Relaxed structures: P63/mmc TaS2(0001) on P63/mmc Hf3Al3C5(0001)

1 cell of TaS2(0001) on 1 of Hf3Al3C5(0001), with [2-1-10] along [11-20]; the film is strained by −0.3% and −0.3% in the plane and +0.3% along its normal. The learned potential PET-MAD placed the film on the substrate, for up to three pairs of terminations. DFT then relaxed up to 6 Å on each side of the interface, with the rest of the substrate held and the rest of the film rigid, and the same atoms of each slab alone.

The interface (3 Al, 5 C, 3 Hf, 4 S and 2 Ta atoms), relaxed in r2SCAN+rVV10:
17
Lattice="3.3123 0 0 -1.6561 2.8685 0 0 0 38.4" pbc="T T F"
Al 1.653 2.866 7.5
C 1.653 0.953 7.721
Al 1.658 0.957 9.68
C 0 0.001 10.59
Hf 0 1.911 11.972
C 1.656 0.956 13.268
Hf 0 0.001 14.597
C 0.001 1.913 15.971
Hf 1.657 0.958 17.215
C 0.004 0.001 18.723
Al 0.004 1.913 19.462
S 0.005 1.924 21.762
Ta 1.66 0.969 23.329
S 0.009 1.922 24.857
S 0.001 0.023 27.794
Ta 1.655 0.976 29.343
S -0.003 0.018 30.905

The slab of P63/mmc Hf3Al3C5(0001) alone (3 Al, 5 C and 3 Hf atoms), relaxed in r2SCAN+rVV10:
11
Lattice="3.3123 0 0 -1.6561 2.8685 0 0 0 25.6" pbc="T T F"
Al 1.653 2.866 6.864
C 1.653 0.953 7.084
Al 1.658 0.957 9.043
C 0 0.001 9.954
Hf 0 1.911 11.336
C 1.656 0.956 12.632
Hf 0 0 13.961
C 0 1.912 15.336
Hf 1.66 0.954 16.542
C -1.654 2.867 18.154
Al 0.002 1.911 18.781

The strained slab of P63/mmc TaS2(0001) alone (4 S and 2 Ta atoms), relaxed in r2SCAN+rVV10:
6
Lattice="3.3123 0 0 -1.6561 2.8685 0 0 0 22.4" pbc="T T F"
S 0.006 1.939 6.603
Ta 1.673 0.977 8.163
S 0.006 1.939 9.715
S 0 0.029 12.686
Ta 1.654 0.982 14.235
S -0.004 0.024 15.797
